Relaxed structures: amorphous Al0.9Sc0.1O0.91N0.39 on 4H-SiC

The learned potential PET-MAD made the insulator by melting and quenching. DFT then relaxed each cell, the stacks only partly.

A periodic stack with two interfaces, and hydrogen caps where the channel is cut (Al46C120H24N23O54Sc5Si120), relaxed in r2SCAN:
392
Lattice="9.2284 5.328 0 -9.2284 5.328 0 0 0 44.6195" pbc="T T T"
Si -3.071 5.261 0.008
Si 0.005 5.335 0.004
Si 3.091 5.285 0.03
Si 1.586 7.977 0.013
Si 0.051 10.598 0.006
Si 4.638 7.934 0.086
C 0.036 1.741 0.595
C -4.596 4.394 0.645
C -1.512 4.419 0.614
C 1.533 4.407 0.587
C 4.635 4.408 0.617
C -6.137 7.083 0.599
C -3.068 7.063 0.578
C 0.032 7.099 0.595
C 3.092 7.067 0.648
C -1.505 9.745 0.627
C 1.585 9.738 0.628
C 6.18 7.086 0.659
Si -3.068 1.771 2.528
Si 0.008 1.769 2.497
Si -4.612 4.434 2.527
Si -1.533 4.436 2.512
Si 1.534 4.428 2.5
Si 4.619 4.431 2.504
Si -6.152 7.102 2.497
Si -3.077 7.098 2.489
Si 0.004 7.106 2.504
Si 3.077 7.098 2.532
Si -1.532 9.764 2.504
Si 1.545 9.762 2.516
C -1.538 0.888 3.142
C 1.538 0.888 3.142
C -6.152 3.552 3.142
C -3.076 3.552 3.142
C 0 3.552 3.142
C 3.076 3.552 3.142
C 6.152 3.552 3.142
C -4.614 6.216 3.142
C -1.538 6.216 3.142
C 1.538 6.216 3.142
C 4.614 6.216 3.142
C 0 8.88 3.142
Si -1.538 0.888 5.036
Si 1.538 0.888 5.036
Si -6.152 3.552 5.036
Si -3.076 3.552 5.036
Si 0 3.552 5.036
Si 3.076 3.552 5.036
Si 6.152 3.552 5.036
Si -4.614 6.216 5.036
Si -1.538 6.216 5.036
Si 1.538 6.216 5.036
Si 4.614 6.216 5.036
Si 0 8.88 5.036
C -3.076 1.776 5.666
C 0 1.776 5.666
C 3.076 1.776 5.666
C -7.69 4.44 5.666
C -4.614 4.44 5.666
C -1.538 4.44 5.666
C 1.538 4.44 5.666
C 4.614 4.44 5.666
C 7.69 4.44 5.666
C -3.076 7.104 5.666
C 0 7.104 5.666
C 3.076 7.104 5.666
Si -3.076 1.776 7.554
Si 0 1.776 7.554
Si 3.076 1.776 7.554
Si -7.69 4.44 7.554
Si -4.614 4.44 7.554
Si -1.538 4.44 7.554
Si 1.538 4.44 7.554
Si 4.614 4.44 7.554
Si 7.69 4.44 7.554
Si -3.076 7.104 7.554
Si 0 7.104 7.554
Si 3.076 7.104 7.554
C 0 0 8.178
C -4.614 2.664 8.178
C -1.538 2.664 8.178
C 1.538 2.664 8.178
C 4.614 2.664 8.178
C -6.152 5.328 8.178
C -3.076 5.328 8.178
C 0 5.328 8.178
C 3.076 5.328 8.178
C 6.152 5.328 8.178
C -1.538 7.992 8.178
C 1.538 7.992 8.178
Si 0 0 10.071
Si -4.614 2.664 10.071
Si -1.538 2.664 10.071
Si 1.538 2.664 10.071
Si 4.614 2.664 10.071
Si -6.152 5.328 10.071
Si -3.076 5.328 10.071
Si 0 5.328 10.071
Si 3.076 5.328 10.071
Si 6.152 5.328 10.071
Si -1.538 7.992 10.071
Si 1.538 7.992 10.071
C -3.076 1.776 10.702
C 0 1.776 10.702
C 3.076 1.776 10.702
C -7.69 4.44 10.702
C -4.614 4.44 10.702
C -1.538 4.44 10.702
C 1.538 4.44 10.702
C 4.614 4.44 10.702
C 7.69 4.44 10.702
C -3.076 7.104 10.702
C 0 7.104 10.702
C 3.076 7.104 10.702
H -3.076 1.776 11.772
H 0 1.776 11.772
H 3.076 1.776 11.772
H -7.69 4.44 11.772
H -4.614 4.44 11.772
H -1.538 4.44 11.772
H 1.538 4.44 11.772
H 4.614 4.44 11.772
H 7.69 4.44 11.772
H -3.076 7.104 11.772
H 0 7.104 11.772
H 3.076 7.104 11.772
H -3.076 1.776 15.632
H 0 1.776 15.632
H 3.076 1.776 15.632
H -7.69 4.44 15.632
H -4.614 4.44 15.632
H -1.538 4.44 15.632
H 1.538 4.44 15.632
H 4.614 4.44 15.632
H 7.69 4.44 15.632
H -3.076 7.104 15.632
H 0 7.104 15.632
H 3.076 7.104 15.632
C -3.076 1.776 16.702
C 0 1.776 16.702
C 3.076 1.776 16.702
C -7.69 4.44 16.702
C -4.614 4.44 16.702
C -1.538 4.44 16.702
C 1.538 4.44 16.702
C 4.614 4.44 16.702
C 7.69 4.44 16.702
C -3.076 7.104 16.702
C 0 7.104 16.702
C 3.076 7.104 16.702
Si 0 0 17.333
Si -4.614 2.664 17.333
Si -1.538 2.664 17.333
Si 1.538 2.664 17.333
Si 4.614 2.664 17.333
Si -6.152 5.328 17.333
Si -3.076 5.328 17.333
Si 0 5.328 17.333
Si 3.076 5.328 17.333
Si 6.152 5.328 17.333
Si -1.538 7.992 17.333
Si 1.538 7.992 17.333
C 0 0 19.227
C -4.614 2.664 19.227
C -1.538 2.664 19.227
C 1.538 2.664 19.227
C 4.614 2.664 19.227
C -6.152 5.328 19.227
C -3.076 5.328 19.227
C 0 5.328 19.227
C 3.076 5.328 19.227
C 6.152 5.328 19.227
C -1.538 7.992 19.227
C 1.538 7.992 19.227
Si -3.076 1.776 19.85
Si 0 1.776 19.85
Si 3.076 1.776 19.85
Si -7.69 4.44 19.85
Si -4.614 4.44 19.85
Si -1.538 4.44 19.85
Si 1.538 4.44 19.85
Si 4.614 4.44 19.85
Si 7.69 4.44 19.85
Si -3.076 7.104 19.85
Si 0 7.104 19.85
Si 3.076 7.104 19.85
C -3.076 1.776 21.738
C 0 1.776 21.738
C 3.076 1.776 21.738
C -7.69 4.44 21.738
C -4.614 4.44 21.738
C -1.538 4.44 21.738
C 1.538 4.44 21.738
C 4.614 4.44 21.738
C 7.69 4.44 21.738
C -3.076 7.104 21.738
C 0 7.104 21.738
C 3.076 7.104 21.738
Si -1.538 0.888 22.368
Si 1.538 0.888 22.368
Si -6.152 3.552 22.368
Si -3.076 3.552 22.368
Si 0 3.552 22.368
Si 3.076 3.552 22.368
Si 6.152 3.552 22.368
Si -4.614 6.216 22.368
Si -1.538 6.216 22.368
Si 1.538 6.216 22.368
Si 4.614 6.216 22.368
Si 0 8.88 22.368
C -1.538 0.888 24.262
C 1.538 0.888 24.262
C -6.152 3.552 24.262
C -3.076 3.552 24.262
C 0 3.552 24.262
C 3.076 3.552 24.262
C 6.152 3.552 24.262
C -4.614 6.216 24.262
C -1.538 6.216 24.262
C 1.538 6.216 24.262
C 4.614 6.216 24.262
C 0 8.88 24.262
Si 0.003 1.777 24.888
Si 3.076 1.785 24.9
Si -4.612 4.44 24.862
Si -1.544 4.442 24.895
Si 1.529 4.441 24.914
Si 4.61 4.444 24.918
Si 7.689 4.453 24.912
Si -3.087 7.11 24.89
Si -0.008 7.108 24.898
Si 3.068 7.116 24.91
Si 6.15 7.103 24.877
Si 1.534 9.767 24.879
C -4.618 4.462 26.735
C -3.088 1.796 26.752
C 0.001 1.793 26.776
C 3.064 1.797 26.823
C -7.7 4.463 26.755
C -1.586 4.453 26.794
C 1.497 4.455 26.798
C 4.586 4.472 26.832
C 7.672 4.492 26.831
C -3.135 7.135 26.797
C -0.06 7.133 26.774
C 3.044 7.166 26.812
Si -6.15 5.322 27.321
Si 0.033 0.029 27.442
Si -4.605 2.696 27.365
Si -1.541 2.667 27.359
Si 1.516 2.686 27.429
Si -3.115 5.363 27.377
Si -1.619 8.025 27.388
Si 1.454 8.035 27.437
Si 4.571 2.714 27.468
Si -0.066 5.352 27.46
Si 3.015 5.383 27.462
Si 6.109 5.388 27.456
O -1.483 2.509 29.009
O -4.329 2.857 29.012
O -6.032 5.118 28.983
O -1.855 8.172 29.036
O 1.486 2.461 29.095
O -3.23 5.421 29.07
N -0.159 5.44 29.136
N 2.891 5.498 29.119
O 5.974 5.593 29.11
O 4.51 2.758 29.18
N -9.017 5.301 29.2
N 1.199 8.111 29.188
Al 1.368 6.282 29.798
Al -0.52 9.007 29.824
Al -0.119 1.638 30.049
Al -7.332 4.337 29.975
Al -4.539 4.384 30.007
Al -3.101 1.85 30.096
Al -1.578 5.109 30.227
Sc 4.305 4.86 30.392
Al 2.699 2.306 30.484
Al -3.48 7.433 30.493
O -2.969 3.867 30.96
O -5.107 6.528 31.115
O -2.058 6.55 31.151
O 4.676 6.675 31.25
N -1.627 1.524 31.284
N -5.996 3.952 31.294
O 1.223 1.626 31.381
O 2.715 3.817 31.391
O 5.59 3.518 31.564
O -0.429 4.269 31.563
N -0.47 9.214 31.616
N 1.528 6.429 31.665
Al 3.16 7.451 31.882
Al -1.739 3.181 32.075
Al 1.293 4.615 32.161
Al 7.88 5.361 32.308
Sc -0.505 7.341 32.333
Al -5.606 5.373 32.44
Al 1.091 1.814 33.182
Al 5.795 3.46 33.35
O -0.367 0.854 33.607
O 6.579 5.092 33.621
O 3.441 7.435 33.641
O -4.234 5.499 33.674
N -6.744 6.099 33.74
O -2.064 7.698 33.719
O -1.913 3.611 33.775
N 1.099 3.701 33.917
O 0.469 6.995 34.287
N 4.325 3.202 34.452
Al -5.203 6.756 34.642
Al -3.145 4.557 34.678
Sc 4.925 6.449 34.736
Al -0.529 4.122 34.864
Al 2.125 7.273 34.861
Al 8.025 5.47 35.037
Al -1.039 7.41 35.123
Al 2.752 3.947 35.173
Al -7.264 5.279 35.303
N -1.756 5.555 35.598
O -0.834 9.173 35.612
N -3.955 3.206 35.704
N 3.062 5.831 35.685
O 6.696 6.238 35.903
N 2.033 8.842 35.941
O 0.513 0.713 35.974
O -5.602 5.708 36.091
O -0.842 3.066 36.335
Al -5.444 3.933 36.528
Al -2.546 2.472 36.662
Al 0.676 2.232 36.843
N 2.169 3.216 36.779
Al 0.367 8.943 36.966
O -0.417 7.31 37.138
Al -1.669 6.156 37.311
Al 2.769 5.646 37.489
O -5.11 4.144 38.243
O -2.804 2.454 38.385
O 0.406 9.928 38.353
O 3.778 4.581 38.491
O 1.209 5.161 38.462
O -2.984 6.246 38.462
O 2.811 7.137 38.511
O 0.621 2.144 38.667
Al 2.149 3.542 38.654
Al -4.58 5.593 38.898
Al 0.513 0.472 39.529
Al 1.375 6.635 39.53
Sc 4.53 7.817 39.457
Sc -1.242 2.793 39.648
Al 4.447 4.443 40.109
Al -3.048 6.973 40.329
O 0.317 7.698 40.41
O 2.805 3.333 40.465
N 5.883 3.414 40.46
O -0.812 1.127 40.596
N -4.658 6.032 40.622
O -7.523 5.711 40.797
O 4.652 6.217 40.805
O -3.106 3.283 40.931
O -0.102 3.832 40.914
O -1.732 5.947 40.941
O 2.008 5.855 40.962
O 3.328 8.605 41.035
Al 1.612 4.231 41.704
Al -6.012 6.965 41.814
Al -0.529 7.015 41.786
Al -4.55 4.469 41.856
Al -7.338 4.348 41.986
Al -1.547 4.39 42.023
Al 3.146 6.89 41.987
Al 6.107 7.009 42.134
Al 0.012 1.616 42.185
Al 6.245 3.679 42.212
N 1.602 2.592 42.747
N -1.505 2.58 42.876
N -5.968 5.285 42.88
O -0.131 5.418 42.919
N 6.202 5.357 42.912
O -4.625 7.983 42.905
N -1.553 8.034 42.867
O 1.742 8.03 42.936
O -3.089 4.944 42.971
O -8.907 5.308 42.964
O 2.953 5.358 43.017
O 4.628 7.795 43.011
Si 1.573 2.629 44.523
Si -1.512 2.621 44.611
Si -6.096 5.305 44.597
Si 6.19 5.317 44.598
Si -4.611 7.962 44.581
Si -1.518 7.981 44.554

A periodic stack with two interfaces, and hydrogen caps where the channel is cut (Al46C120H24N23O54Sc5Si120), relaxed in r2SCAN:
392
Lattice="9.2284 5.328 0 -9.2284 5.328 0 0 0 44.5818" pbc="T T T"
Si -0.025 0.03 0.035
Si 6.159 5.379 0.035
Si -1.554 8.034 0.026
Si 1.486 7.99 0.009
Si 3.073 5.341 0.103
C -4.614 4.479 0.549
C -3.106 1.834 0.585
C -0.016 1.815 0.596
C 1.557 4.425 0.639
C -1.561 4.467 0.618
C 4.634 4.465 0.641
C 7.681 4.482 0.635
C -6.135 7.093 0.635
C -3.093 7.147 0.638
C -0.027 7.088 0.609
C 3.05 7.129 0.643
C 1.502 9.78 0.637
Si -3.082 1.791 2.497
Si -0.004 1.787 2.497
Si -4.611 4.445 2.49
Si -1.543 4.441 2.505
Si 1.541 4.433 2.518
Si 4.622 4.44 2.524
Si 7.689 4.448 2.526
Si -6.149 7.1 2.51
Si -3.082 7.107 2.517
Si -0.004 7.095 2.502
Si 3.074 7.109 2.522
Si 1.529 9.772 2.518
C -1.538 0.888 3.142
C 1.538 0.888 3.142
C -6.152 3.552 3.142
C -3.076 3.552 3.142
C 0 3.552 3.142
C 3.076 3.552 3.142
C 6.152 3.552 3.142
C -4.614 6.216 3.142
C -1.538 6.216 3.142
C 1.538 6.216 3.142
C 4.614 6.216 3.142
C 0 8.88 3.142
Si -1.538 0.888 5.036
Si 1.538 0.888 5.036
Si -6.152 3.552 5.036
Si -3.076 3.552 5.036
Si 0 3.552 5.036
Si 3.076 3.552 5.036
Si 6.152 3.552 5.036
Si -4.614 6.216 5.036
Si -1.538 6.216 5.036
Si 1.538 6.216 5.036
Si 4.614 6.216 5.036
Si 0 8.88 5.036
C -3.076 1.776 5.666
C 0 1.776 5.666
C 3.076 1.776 5.666
C -7.69 4.44 5.666
C -4.614 4.44 5.666
C -1.538 4.44 5.666
C 1.538 4.44 5.666
C 4.614 4.44 5.666
C 7.69 4.44 5.666
C -3.076 7.104 5.666
C 0 7.104 5.666
C 3.076 7.104 5.666
Si -3.076 1.776 7.554
Si 0 1.776 7.554
Si 3.076 1.776 7.554
Si -7.69 4.44 7.554
Si -4.614 4.44 7.554
Si -1.538 4.44 7.554
Si 1.538 4.44 7.554
Si 4.614 4.44 7.554
Si 7.69 4.44 7.554
Si -3.076 7.104 7.554
Si 0 7.104 7.554
Si 3.076 7.104 7.554
C 0 0 8.178
C -4.614 2.664 8.178
C -1.538 2.664 8.178
C 1.538 2.664 8.178
C 4.614 2.664 8.178
C -6.152 5.328 8.178
C -3.076 5.328 8.178
C 0 5.328 8.178
C 3.076 5.328 8.178
C 6.152 5.328 8.178
C -1.538 7.992 8.178
C 1.538 7.992 8.178
Si 0 0 10.071
Si -4.614 2.664 10.071
Si -1.538 2.664 10.071
Si 1.538 2.664 10.071
Si 4.614 2.664 10.071
Si -6.152 5.328 10.071
Si -3.076 5.328 10.071
Si 0 5.328 10.071
Si 3.076 5.328 10.071
Si 6.152 5.328 10.071
Si -1.538 7.992 10.071
Si 1.538 7.992 10.071
C -3.076 1.776 10.702
C 0 1.776 10.702
C 3.076 1.776 10.702
C -7.69 4.44 10.702
C -4.614 4.44 10.702
C -1.538 4.44 10.702
C 1.538 4.44 10.702
C 4.614 4.44 10.702
C 7.69 4.44 10.702
C -3.076 7.104 10.702
C 0 7.104 10.702
C 3.076 7.104 10.702
H -3.076 1.776 11.772
H 0 1.776 11.772
H 3.076 1.776 11.772
H -7.69 4.44 11.772
H -4.614 4.44 11.772
H -1.538 4.44 11.772
H 1.538 4.44 11.772
H 4.614 4.44 11.772
H 7.69 4.44 11.772
H -3.076 7.104 11.772
H 0 7.104 11.772
H 3.076 7.104 11.772
H -3.076 1.776 15.632
H 0 1.776 15.632
H 3.076 1.776 15.632
H -7.69 4.44 15.632
H -4.614 4.44 15.632
H -1.538 4.44 15.632
H 1.538 4.44 15.632
H 4.614 4.44 15.632
H 7.69 4.44 15.632
H -3.076 7.104 15.632
H 0 7.104 15.632
H 3.076 7.104 15.632
C -3.076 1.776 16.702
C 0 1.776 16.702
C 3.076 1.776 16.702
C -7.69 4.44 16.702
C -4.614 4.44 16.702
C -1.538 4.44 16.702
C 1.538 4.44 16.702
C 4.614 4.44 16.702
C 7.69 4.44 16.702
C -3.076 7.104 16.702
C 0 7.104 16.702
C 3.076 7.104 16.702
Si 0 0 17.333
Si -4.614 2.664 17.333
Si -1.538 2.664 17.333
Si 1.538 2.664 17.333
Si 4.614 2.664 17.333
Si -6.152 5.328 17.333
Si -3.076 5.328 17.333
Si 0 5.328 17.333
Si 3.076 5.328 17.333
Si 6.152 5.328 17.333
Si -1.538 7.992 17.333
Si 1.538 7.992 17.333
C 0 0 19.227
C -4.614 2.664 19.227
C -1.538 2.664 19.227
C 1.538 2.664 19.227
C 4.614 2.664 19.227
C -6.152 5.328 19.227
C -3.076 5.328 19.227
C 0 5.328 19.227
C 3.076 5.328 19.227
C 6.152 5.328 19.227
C -1.538 7.992 19.227
C 1.538 7.992 19.227
Si -3.076 1.776 19.85
Si 0 1.776 19.85
Si 3.076 1.776 19.85
Si -7.69 4.44 19.85
Si -4.614 4.44 19.85
Si -1.538 4.44 19.85
Si 1.538 4.44 19.85
Si 4.614 4.44 19.85
Si 7.69 4.44 19.85
Si -3.076 7.104 19.85
Si 0 7.104 19.85
Si 3.076 7.104 19.85
C -3.076 1.776 21.738
C 0 1.776 21.738
C 3.076 1.776 21.738
C -7.69 4.44 21.738
C -4.614 4.44 21.738
C -1.538 4.44 21.738
C 1.538 4.44 21.738
C 4.614 4.44 21.738
C 7.69 4.44 21.738
C -3.076 7.104 21.738
C 0 7.104 21.738
C 3.076 7.104 21.738
Si -1.538 0.888 22.369
Si 1.538 0.888 22.369
Si -6.152 3.552 22.369
Si -3.076 3.552 22.369
Si 0 3.552 22.369
Si 3.076 3.552 22.369
Si 6.152 3.552 22.369
Si -4.614 6.216 22.369
Si -1.538 6.216 22.369
Si 1.538 6.216 22.369
Si 4.614 6.216 22.369
Si 0 8.88 22.369
C -1.538 0.888 24.262
C 1.538 0.888 24.262
C -6.152 3.552 24.262
C -3.076 3.552 24.262
C 0 3.552 24.262
C 3.076 3.552 24.262
C 6.152 3.552 24.262
C -4.614 6.216 24.262
C -1.538 6.216 24.262
C 1.538 6.216 24.262
C 4.614 6.216 24.262
C 0 8.88 24.262
Si 1.542 9.761 24.85
Si -3.075 1.778 24.902
Si -0.012 1.773 24.892
Si 3.077 1.778 24.877
Si -4.599 4.439 24.886
Si -1.541 4.428 24.912
Si 1.55 4.433 24.909
Si 4.606 4.432 24.913
Si -3.072 7.104 24.906
Si -0.003 7.1 24.887
Si 3.085 7.092 24.9
Si -1.538 9.761 24.887
C 1.559 9.737 26.706
C -0.031 1.742 26.776
C -4.566 4.435 26.769
C -1.533 4.405 26.831
C 1.564 4.406 26.806
C 4.607 4.403 26.815
C -6.147 7.082 26.75
C -3.057 7.104 26.811
C 0.001 7.083 26.792
C 3.097 7.069 26.797
C 6.14 7.09 26.803
C -1.527 9.745 26.773
Si -6.126 5.295 27.274
Si 0.021 5.29 27.348
Si 1.564 7.973 27.316
Si 0.026 10.612 27.338
Si 1.522 2.593 27.406
Si 6.144 5.292 27.376
Si -4.614 7.953 27.424
Si -1.53 7.995 27.443
Si 4.606 7.992 27.406
Si -1.563 2.609 27.493
Si -3.039 5.353 27.487
Si 3.102 5.294 27.559
O -6.131 5.254 28.923
O 0.083 5.218 29.033
O 6.139 5.296 28.975
O 1.592 7.958 28.981
O 0.194 10.502 28.97
N 1.395 2.426 29.116
O -4.654 2.825 29.073
O -4.698 7.799 29.077
O -1.444 8.028 29.113
N -3.017 5.444 29.237
N -1.642 2.627 29.332
N 3.014 5.291 29.293
Al 0.05 3.51 29.799
Al -7.496 5.994 29.915
Al -3.258 3.692 30.003
Al 1.428 6.32 29.965
Al -4.639 6.221 30.113
Al 6.997 6.2 30.138
Al -0.057 9.021 30.244
Sc 3.004 3.352 30.301
Al 2.958 8.736 30.253
Al -1.79 6.663 30.393
O -4.862 4.428 30.927
O -6.167 6.775 30.942
N -7.698 4.455 31.012
O 7.974 4.968 31.006
Al 4.031 5.918 31.035
O 1.031 4.098 31.135
N -0.06 7.162 31.083
N 2.696 7.122 31.248
O 5.7 6.603 31.31
O -2.617 3.906 31.67
N -3.188 6.628 31.727
N 3.584 4.463 32.248
Al -3.988 5.005 32.366
Al 1.271 7 32.45
Al 1.789 4.065 32.733
Al 7.786 5.093 32.728
Sc -7.284 4.818 32.919
Al -2.513 2.774 32.967
O -1.423 1.433 33.22
O 6.45 4.107 33.207
Al -2.782 7.635 33.239
O 1.414 2.484 33.386
O -5.382 5.413 33.437
O 0.942 5.46 33.502
O -0.017 9.887 33.544
O -4.043 3.08 33.804
O -1.212 3.796 33.826
Al 4.711 4.331 33.761
N 1.9 8.041 33.869
Al -0.141 2.356 34.104
O -1.181 7.151 34.076
Al 3.685 7.429 34.312
O -4.287 7.884 34.287
Al -0.636 5.38 34.401
Al 0.128 8.454 34.562
Al -4.966 6.366 34.851
N 4.535 5.778 35.025
O -3.415 5.461 35.177
Al -3.847 3.674 35.69
O 0.136 2.099 35.785
O 3.69 8.426 35.812
O -2.553 2.477 36.036
N -0.826 5.034 36.246
O -6.014 6.001 36.223
N 0.394 8.863 36.255
Al 2.016 8.183 36.446
O 3.106 3.611 36.476
Al 5.948 6.218 36.466
Al 3.525 5.278 36.581
Al -2.492 5.648 36.742
Al -0.885 3.127 36.834
Sc 1.877 2.198 36.983
O 7.156 5.125 36.988
N 2.117 6.401 37.07
Al 0.652 5.295 37.39
Al -0.495 9.887 37.429
N -3.77 4.429 37.467
Al -5.489 5.106 37.691
O 0.71 3.566 37.779
N 4.676 6.218 37.952
O -2.461 6.8 38.042
O 2.62 8.999 38.131
O 0.418 0.649 38.182
O -1.587 2.755 38.531
Al 3.082 7.092 38.585
Al -3.071 3.653 38.948
O 0.139 5.961 38.888
O -5.388 6.389 38.884
N -0.467 8.837 39.095
Al -0.623 1.453 39.344
Al -1.143 7.088 39.274
Al -3.73 6.581 39.362
Al 1.327 8.982 39.528
Al 5.491 6.153 39.608
O -3.798 2.554 40.133
O -3.09 5.02 40.126
Al -1.905 9.319 40.11
N 2.208 7.422 40.248
N 7.221 5.777 40.261
N -2.88 7.828 40.399
Al 0.928 6.033 40.54
O 4.432 5.314 40.762
O 0.151 1.778 40.921
O 1.405 4.371 40.888
O -7.427 4.692 40.861
O -0.693 6.573 41.008
Sc 3.23 3.72 41.746
Sc -3.241 3.784 41.811
Al -2.167 6.944 41.895
Al 2.622 8.657 41.883
Al -1.461 1.008 42.004
Al 0.279 3.464 42.031
Al -7.792 6.075 42.015
Al 4.574 6.226 42.247
N -1.566 2.759 42.699
N 4.382 8.028 42.724
N 1.678 2.507 42.826
O -0.103 0.149 42.92
O 4.523 2.789 42.928
O -6.392 5.207 42.934
O -2.954 5.559 42.879
O 6.187 5.624 42.926
O 0.05 4.989 42.986
O 3.24 5.339 43.028
O 1.478 7.988 42.984
O -1.663 8.144 43.013
Si 1.588 2.637 44.548
Si -4.686 2.708 44.523
Si -1.56 2.725 44.496
Si 4.601 2.691 44.551
Si -6.191 5.333 44.572
Si 0.012 5.289 44.565
Si -3.054 5.414 44.575
